Relaxed structures from a DFT study of an N vacancy near the interface of Si3N4 on Si(001)

They can include metastable forms and reference structures, such as a clean host or a free molecule. Learned potentials proposed many of the starting structures, and made any amorphous part.

A periodic cell (H36N143Si326, charge +1), relaxed in HSE06:
505
Lattice="11.5491 11.5491 0 -11.5491 11.5491 0 0.5542 0.4135 28.1478" pbc="T T T"
Si -4.985 8.934 0.032
Si 6.558 8.941 0.037
N -4.683 15.077 0.039
N 6.874 15.072 0.036
N -0.136 4.995 0.088
N -4.995 10.622 0.121
N 6.554 10.629 0.125
N -0.131 16.551 0.115
H 0.088 5.972 0.225
H 0.1 17.524 0.265
N -7.507 15.49 0.467
N 4.053 15.49 0.474
N -7.391 11.762 0.571
N 4.16 11.765 0.579
Si -1.837 11.996 0.804
Si 9.711 11.997 0.808
Si -1.615 4.535 0.973
Si -1.828 8.464 0.966
Si -1.619 16.093 0.986
Si -1.835 20.015 0.974
Si 2.485 3.461 1.14
Si 2.498 15.01 1.15
Si -8.999 11.518 1.236
Si 2.552 11.517 1.243
Si -5.907 15.349 1.217
Si 5.654 15.348 1.218
Si 2.82 7.726 1.353
Si -5.904 11.404 1.409
Si 5.647 11.408 1.416
Si 2.822 19.272 1.35
Si -6.333 7.829 1.556
Si 5.213 7.833 1.561
Si -1.581 2.362 2.221
Si -1.583 13.912 2.221
Si 2.127 5.661 2.348
Si -1.773 6.378 2.365
Si 2.131 17.208 2.351
Si -1.775 17.934 2.376
Si -5.656 5.806 2.514
Si -1.916 10.2 2.484
Si 9.63 10.203 2.49
Si -5.661 17.356 2.514
Si -9.383 9.64 2.585
Si 2.167 9.641 2.59
Si -5.559 13.462 2.575
Si 5.995 13.464 2.58
Si -9.279 13.356 2.703
Si 2.273 13.355 2.71
Si -5.831 9.676 2.934
Si 5.719 9.678 2.939
Si 0.184 6.058 3.7
Si -3.517 13.714 3.725
Si 8.037 13.715 3.728
Si 0.187 17.608 3.704
Si 0.204 2.155 3.789
Si -3.668 6.055 3.772
Si 0.099 9.889 3.771
Si 0.204 13.704 3.789
Si -3.672 17.604 3.775
Si 0.1 21.437 3.771
Si 3.968 5.776 3.889
Si 3.971 17.325 3.889
Si -3.724 9.855 3.956
Si 7.825 9.855 3.962
Si -7.403 13.486 4.056
Si 4.15 13.486 4.061
Si -7.706 9.741 4.225
Si 3.843 9.743 4.229
Si -3.622 4.086 5.119
Si 0.179 4.117 5.112
Si 0.163 7.932 5.141
Si -3.622 15.633 5.119
Si 0.18 15.665 5.114
Si 0.167 19.481 5.144
Si 0.165 0.233 5.194
Si -3.697 7.893 5.242
Si 7.854 7.892 5.245
Si -3.659 11.827 5.226
Si 0.162 11.783 5.194
Si 7.894 11.828 5.23
Si 3.95 7.706 5.319
Si -7.504 15.483 5.303
Si 4.046 15.484 5.306
Si 3.95 19.255 5.319
Si -7.548 11.68 5.494
Si 4.006 11.681 5.499
Si -1.726 4.072 6.52
Si -1.725 15.618 6.52
Si 2.06 4.043 6.563
Si -5.621 7.849 6.6
Si -1.744 7.872 6.555
Si 2.019 7.859 6.609
Si 5.93 7.851 6.601
Si -1.745 11.742 6.599
Si 9.81 11.742 6.6
Si -5.532 15.592 6.562
Si 2.061 15.595 6.566
Si 6.017 15.594 6.564
Si -1.74 19.418 6.557
Si 2.021 19.408 6.615
Si -5.542 11.748 6.683
Si 6.013 11.75 6.687
Si -9.539 11.764 6.688
Si 2.01 11.768 6.686
Si -1.742 2.164 7.917
Si -1.749 5.965 7.94
Si -1.754 9.785 7.95
Si 9.809 9.785 7.949
Si -1.746 13.711 7.919
Si -1.74 17.509 7.941
Si 2.033 2.167 7.985
Si -5.589 5.945 7.964
Si 2.049 5.946 7.958
Si 5.966 5.945 7.96
Si -9.485 9.782 7.976
Si -5.588 9.771 7.971
Si 2.062 9.784 7.967
Si 5.974 9.772 7.973
Si -5.579 13.708 7.98
Si 2.033 13.718 7.987
Si 5.973 13.711 7.982
Si 2.05 17.497 7.964
Si 0.132 2.165 9.348
Si -3.673 5.97 9.321
Si 0.154 5.952 9.333
Si 4.004 5.975 9.281
Si -7.537 9.792 9.309
Si -3.68 9.766 9.336
Si 0.159 9.77 9.341
Si 4.015 9.798 9.293
Si 7.89 9.766 9.335
Si -7.548 13.717 9.294
Si -3.65 13.714 9.317
Si 0.129 13.718 9.347
Si 4.003 13.723 9.293
Si 7.905 13.718 9.316
Si -3.666 17.513 9.317
Si 0.158 17.501 9.343
Si 4.002 17.527 9.293
Si 0.165 21.313 9.355
Si 0.156 11.744 10.623
Si 11.713 11.744 10.63
Si -7.54 11.752 10.6
Si -3.676 11.753 10.61
Si 4.01 11.753 10.589
Si 7.893 11.756 10.606
Si -3.677 4.082 10.717
Si 0.154 4.079 10.736
Si 3.992 4.088 10.674
Si 0.162 7.845 10.731
Si 7.883 7.849 10.729
Si -3.711 7.855 10.738
Si 4.013 7.873 10.682
Si -3.679 15.627 10.716
Si 0.158 15.627 10.742
Si 3.991 15.638 10.682
Si 4.001 19.419 10.708
Si 0.175 19.389 10.754
Si -5.617 11.793 11.938
Si 2.095 11.781 11.948
Si 5.945 11.796 11.913
Si -1.763 11.695 11.963
Si 9.8 11.695 11.976
Si -9.451 11.769 11.964
Si -5.648 15.644 12.042
Si 5.907 15.656 12.043
Si -1.759 4.087 12.091
Si 2.1 4.103 12.082
Si -1.779 7.831 12.08
Si -5.658 7.868 12.121
Si 2.109 7.874 12.092
Si 5.926 7.875 12.069
Si -1.762 15.638 12.088
Si 2.102 15.65 12.095
Si -1.753 19.362 12.115
Si 2.11 19.409 12.137
Si 2.145 2.131 13.347
Si -5.614 9.911 13.319
Si 2.062 9.886 13.32
Si 5.976 9.9 13.272
Si -1.75 13.627 13.264
Si 9.811 13.628 13.287
Si -5.684 13.693 13.337
Si 5.876 13.694 13.308
Si -1.777 9.787 13.353
Si 9.798 9.788 13.37
Si 2.138 13.673 13.35
Si 2.061 21.435 13.357
Si -1.797 5.966 13.547
Si 5.913 5.959 13.506
Si 2.129 5.974 13.556
Si -1.751 17.485 13.587
Si 2.13 17.499 13.603
Si 5.865 17.485 13.56
Si -3.701 13.584 14.53
Si 7.845 13.582 14.526
Si 0.201 2.03 14.612
Si -7.547 10.086 14.64
Si 4.038 10.066 14.552
Si 0.17 13.591 14.591
Si -3.706 9.761 14.686
Si 0.143 9.814 14.7
Si 7.858 9.764 14.68
Si 0.153 21.363 14.749
Si -7.558 13.762 14.821
Si 4.019 13.767 14.785
Si -3.756 5.875 14.92
Si 0.17 6.028 14.896
Si -3.739 17.42 14.911
Si 4.052 6.043 15.011
Si 0.201 17.484 14.982
Si 4.015 17.494 15.113
Si -3.732 11.741 15.931
Si 7.828 11.742 15.932
Si 0.071 3.9 15.993
Si -7.451 8.238 15.987
Si 4.117 8.277 15.959
Si 0.074 11.747 16.019
Si 7.767 7.889 16.14
Si 11.621 11.761 16.085
Si 3.999 11.855 16.119
Si -3.667 15.31 16.069
Si 7.843 15.306 16.063
Si 0.168 15.352 16.098
Si -3.796 7.891 16.158
Si 0.271 8.021 16.232
Si -7.643 11.898 16.25
Si 0.276 19.529 16.248
Si -7.419 15.536 16.447
Si 3.991 15.372 16.57
H -1.942 9.824 17.132
H 9.607 9.809 17.153
Si -1.778 3.159 17.263
Si -1.818 8.333 17.304
Si -1.885 12.238 17.287
Si 9.656 12.238 17.31
Si -1.747 14.708 17.29
Si -1.815 19.863 17.308
Si 1.911 4.084 17.384
Si 2.346 8.689 17.383
Si -5.562 11.728 17.394
Si 6.007 11.715 17.387
Si 1.98 11.796 17.387
Si 2.334 20.181 17.417
Si -5.668 8.548 17.477
Si 5.902 8.549 17.453
Si -9.702 11.772 17.624
Si 6.161 14.772 17.648
Si -5.338 14.791 17.654
Si 1.811 14.862 17.729
N 6.07 10.145 18.169
N -5.485 10.156 18.178
N 2.114 10.252 18.242
N -9.464 10.16 18.304
N 2.759 7.422 18.525
N -5.276 13.133 18.451
N 6.272 13.109 18.456
N 1.63 13.194 18.471
N 2.747 18.937 18.562
N -5.922 7.389 18.747
N 5.638 7.382 18.713
N -1.754 4.004 18.835
H -5.175 6.709 18.836
H 6.381 6.698 18.809
N 1.347 4.559 18.92
H 0.043 7.203 18.889
H -4.738 10.122 18.879
H 6.807 10.107 18.883
N -1.735 15.544 18.879
N 6.653 15.885 18.943
N 1.345 16.064 18.945
H 0.021 18.689 18.9
N -4.887 15.895 18.956
N 4.019 5.098 19.425
Si 4.176 6.838 19.398
N -0.395 9.886 19.424
Si -1.601 11.149 19.395
Si 9.882 11.115 19.435
N 4.026 16.627 19.439
Si 4.163 18.363 19.42
Si 1.36 7.356 19.543
N -0.444 21.417 19.46
Si -1.702 8.711 19.613
Si 1.339 18.824 19.558
Si -1.744 20.227 19.62
Si -3.322 4.065 19.661
Si -0.232 4.198 19.7
Si -3.308 15.615 19.684
Si 1.263 10.161 19.781
Si -0.208 15.788 19.767
Si 1.222 21.635 19.827
Si 0.801 12.916 20.042
Si 0.673 1.178 20.091
N 8.707 10.018 20.104
N -2.767 10.065 20.125
N -0.856 12.414 20.211
Si -5.123 13.246 20.218
Si 6.422 13.239 20.217
Si -6.173 15.846 20.193
Si 5.382 15.845 20.196
Si 2.491 4.915 20.281
Si 2.485 16.409 20.274
N 10.57 12.307 20.4
H -1.475 13.187 20.42
N 0.504 2.836 20.527
N 1.662 8.745 20.54
H 9.977 13.093 20.648
N -3.713 14.169 20.615
N 7.837 14.171 20.601
N 1.589 20.214 20.581
N -6.436 14.252 20.708
N 5.123 14.252 20.714
N 0.524 14.469 20.662
N 1.749 6.345 20.815
N 1.617 11.539 20.797
N 1.742 17.83 20.838
H -7.543 10.218 20.902
H 4.026 10.272 20.875
N -9.972 11.455 20.886
N -2.213 7.748 20.979
H -5.383 8.679 21.018
N -2.249 19.286 21
N -3.122 5.041 21.072
H 6.123 8.659 21.063
N -3.147 16.587 21.102
N -0.561 5.007 21.215
N 4.162 7.167 21.171
N 4.144 18.697 21.191
N -0.596 16.596 21.279
Si 2.595 7.737 21.53
N -5.539 12.106 21.496
N 6.008 12.109 21.506
H -5.018 5.803 21.596
Si -3.166 9.206 21.601
Si 8.348 9.187 21.611
H -5.005 17.319 21.604
Si 2.562 19.226 21.552
Si -1.913 6.132 21.672
N -4.893 9.22 21.727
N -5.764 16.654 21.657
N 5.803 16.655 21.661
Si -1.942 17.684 21.704
N 3.101 4.365 21.802
N 6.624 9.208 21.757
N 3.121 15.9 21.818
N -7.53 10.384 21.907
N 4.005 10.398 21.887
Si -0.267 3.428 21.975
Si -3.226 15.122 22.001
Si 8.328 15.132 21.978
Si -0.286 15.021 22.051
Si 4.297 5.706 22.21
Si 2.669 11.472 22.232
Si -6.642 13.324 22.16
Si 4.903 13.337 22.166
Si 4.299 17.234 22.215
N -1.74 2.753 22.347
Si -5.818 10.565 22.293
Si 5.716 10.572 22.302
Si -8.869 11.441 22.275
N -8.354 13.099 22.356
N 3.19 13.117 22.369
N -1.749 14.299 22.379
H 0.064 8.754 22.505
H 0.06 20.26 22.481
Si 2.535 3.082 22.822
H 11.04 11.51 22.811
H -0.518 11.574 22.812
Si 2.522 14.644 22.846
N -0.222 7.945 23.041
N 2.428 8.078 23.116
N -0.232 19.486 23.064
N 2.418 19.609 23.135
N 0.847 3.002 23.157
N -2.556 9.524 23.229
N 8.98 9.523 23.23
N 0.838 14.585 23.222
N -2.232 6.395 23.405
N -2.257 17.954 23.43
N -3.532 15.34 23.709
N 8.033 15.339 23.684
Si -1.71 8.067 23.826
N -9.428 10.822 23.84
N 2.102 10.836 23.8
N -0.648 11.521 23.82
N 10.905 11.499 23.82
N -6.093 13.562 23.817
N 5.459 13.572 23.822
Si -1.722 19.619 23.838
N 4.23 5.934 23.91
Si 1.125 7.418 23.935
N -3.31 12.479 23.867
N 8.242 12.479 23.86
Si -2.422 13.945 23.908
Si 9.136 13.941 23.879
N 4.238 17.475 23.919
N -5.471 10.804 24.002
N 6.07 10.815 24.009
Si 1.113 18.961 23.959
N 1.382 5.776 24.08
N 1.38 17.321 24.113
Si -2.306 11.066 24.186
Si 9.241 11.062 24.186
H 4.437 7.924 24.255
Si 2.675 9.251 24.318
H 4.446 19.457 24.255
Si 2.679 20.777 24.338
N 3.091 3.507 24.363
N 3.094 15.059 24.386
Si -3.133 5.304 24.47
H 0.621 5.263 24.515
Si -4.944 12.412 24.45
Si 6.606 12.421 24.451
Si -3.146 16.857 24.489
H 0.626 16.803 24.554
Si 2.843 5.183 24.74
N -7.235 8.809 24.703
N 4.308 8.828 24.695
Si 0.468 2.736 24.802
Si 0.811 11.538 24.777
Si 0.457 14.29 24.847
Si 2.849 16.734 24.757
Si 0.809 23.075 24.786
N -4.484 6.27 24.884
N -4.498 17.825 24.895
N -1.235 2.51 25.035
Si 5.501 5.627 25.02
Si 5.512 17.168 25.02
N -1.25 14.062 25.073
Si -7.073 14.322 25.067
Si 4.48 14.325 25.077
N 1.412 8.431 25.32
Si -5.973 9.754 25.289
Si 5.572 9.763 25.294
N 1.408 19.975 25.342
N 1.31 1.478 25.52
N -1.439 8.389 25.548
N 1.309 13.027 25.538
N -1.446 19.943 25.559
N -6.315 15.675 25.785
N 5.246 15.671 25.795
N 0.425 4.074 25.87
N -2.733 10.821 25.858
N 8.809 10.823 25.858
N 0.413 15.625 25.914
N -2.415 4.86 26.002
N -2.424 16.423 26.02
N 0.355 10.709 26.147
Si -1.213 3.706 26.23
N -4.963 12.541 26.19
N 6.588 12.546 26.192
N 0.343 22.26 26.16
N -4.553 8.821 26.279
N 6.988 8.825 26.285
Si 0.121 9.035 26.258
N -7.613 13.258 26.309
N 3.939 13.259 26.318
Si -1.228 15.264 26.26
Si 0.115 20.585 26.27
Si -4.758 7.054 26.439
Si 6.775 7.059 26.447
Si -2.719 9.21 26.354
Si 8.823 9.214 26.36
N 2.823 5.324 26.477
N -6.78 10.56 26.525
N 4.768 10.563 26.534
N 2.83 16.875 26.496
N 5.198 6.503 26.562
N 5.215 18.048 26.562
Si -9.232 13.253 26.935
Si 2.323 13.255 26.947
H -7.494 10.018 26.99
H 4.05 10.025 26.996
Si -3.541 11.921 27.037
Si 8.009 11.925 27.038
Si -6.5 12.163 27.002
Si 5.053 12.167 27.009
Si 1.429 4.554 27.146
Si 4.446 5.049 27.068
Si 4.457 16.598 27.074
Si 1.434 16.11 27.171
H -1.252 3.225 27.612
H -1.285 14.785 27.642
Si -2.95 5.063 27.671
N -3.735 6.567 27.682
Si -2.959 16.624 27.686
N -3.755 18.123 27.696
Si 0.453 11.071 27.826
Si 0.45 22.62 27.837
N 2.075 3.17 27.929
N -2.512 12.86 27.906
N 9.043 12.863 27.904
N 2.083 14.72 27.944
N 0.054 9.247 28.022
N -9.512 11.88 27.997
N 2.04 11.878 28.003
N 0.05 20.797 28.035
H -3.145 7.299 28.065
H 2.997 8.327 28.071
N -2.702 8.987 28.061
N 8.84 8.991 28.067
H -3.795 14.523 28.13
H 7.763 14.518 28.133
H -3.164 18.857 28.074
H 2.998 19.87 28.068
